Relaxed surfaces of MgB2C2 (Pbcn)

Miller indices refer to the conventional cell with roughly a = 7.4 Å, b = 5.4 Å, c = 4.7 Å. A slab's termination, or an adsorbate's site, needn't be the most stable one. Unless it was free, the lattice is the bulk crystal's, which may come from another functional.

A (100) slab (16 B, 16 C and 8 Mg atoms), relaxed in r2SCAN+rVV10:
40
Lattice="4.739 0 0 0 5.4177 0 0 0 29.0077" pbc="T T F"
Mg 3.582 2.007 7.394
C 0.4 2.04 8.917
B 1.959 2.074 8.945
C 2.778 3.417 8.872
B 1.953 4.751 8.946
C 2.753 0.692 9.033
B 4.347 0.67 9.039
B 4.378 3.419 8.976
C 0.405 4.756 9.174
Mg 1.19 0.883 10.811
Mg 3.547 4.507 10.822
B 2.781 0.663 12.634
C 4.356 0.679 12.558
B 0.41 4.749 12.639
C 1.987 4.732 12.56
B 0.412 2.039 12.691
B 2.781 3.372 12.698
C 1.987 2.024 12.771
C 4.356 3.388 12.783
Mg 3.556 1.802 14.5
Mg 1.183 3.616 14.508
C 0.383 2.03 16.225
C 2.752 3.394 16.237
B 1.958 2.045 16.309
B 4.327 3.378 16.317
C 2.752 0.686 16.448
B 4.329 0.669 16.369
C 0.383 4.739 16.449
B 1.958 4.755 16.374
Mg 1.192 0.911 18.186
Mg 3.549 4.535 18.196
C 4.334 0.661 19.834
B 0.361 1.998 20.032
B 0.392 4.747 19.969
C 1.986 4.725 19.974
B 2.786 0.667 20.061
C 1.961 2.001 20.136
B 2.78 3.344 20.063
C 4.339 3.377 20.09
Mg 1.157 3.411 21.614

A (100) slab (16 B, 16 C and 8 Mg atoms), relaxed in r2SCAN+rVV10 with the first 20 atoms held:
40
Lattice="4.739 0 0 0 5.4177 0 0 0 27.2856" pbc="T T F"
Mg 1.185 0.905 10.832
Mg 3.554 4.513 10.832
B 2.782 0.666 12.637
C 4.358 0.682 12.554
C 1.988 4.736 12.554
B 0.413 4.752 12.637
B 0.413 2.043 12.699
B 2.782 3.375 12.699
C 1.988 2.027 12.782
C 4.358 3.391 12.782
Mg 3.554 1.804 14.504
Mg 1.185 3.614 14.504
C 0.381 2.027 16.226
C 2.751 3.391 16.226
B 1.957 2.043 16.309
B 4.326 3.375 16.309
B 4.326 0.666 16.371
B 1.957 4.752 16.371
C 2.751 0.682 16.454
C 0.381 4.736 16.454
Mg 3.553 1.833 7.116
Mg 1.184 3.584 7.116
C 0.388 2.027 8.895
C 2.758 3.391 8.895
B 4.334 0.667 8.993
B 1.966 2.044 8.955
B 4.335 3.374 8.955
B 1.965 4.75 8.993
C 2.757 0.683 9.05
C 0.388 4.735 9.05
Mg 1.184 0.908 18.222
Mg 3.553 4.509 18.222
C 4.359 0.673 19.945
C 1.99 4.744 19.945
B 2.8 0.689 20.037
B 0.431 4.729 20.037
C 1.965 2.029 20.066
B 0.402 2.05 20.108
B 2.772 3.367 20.108
C 4.335 3.389 20.066
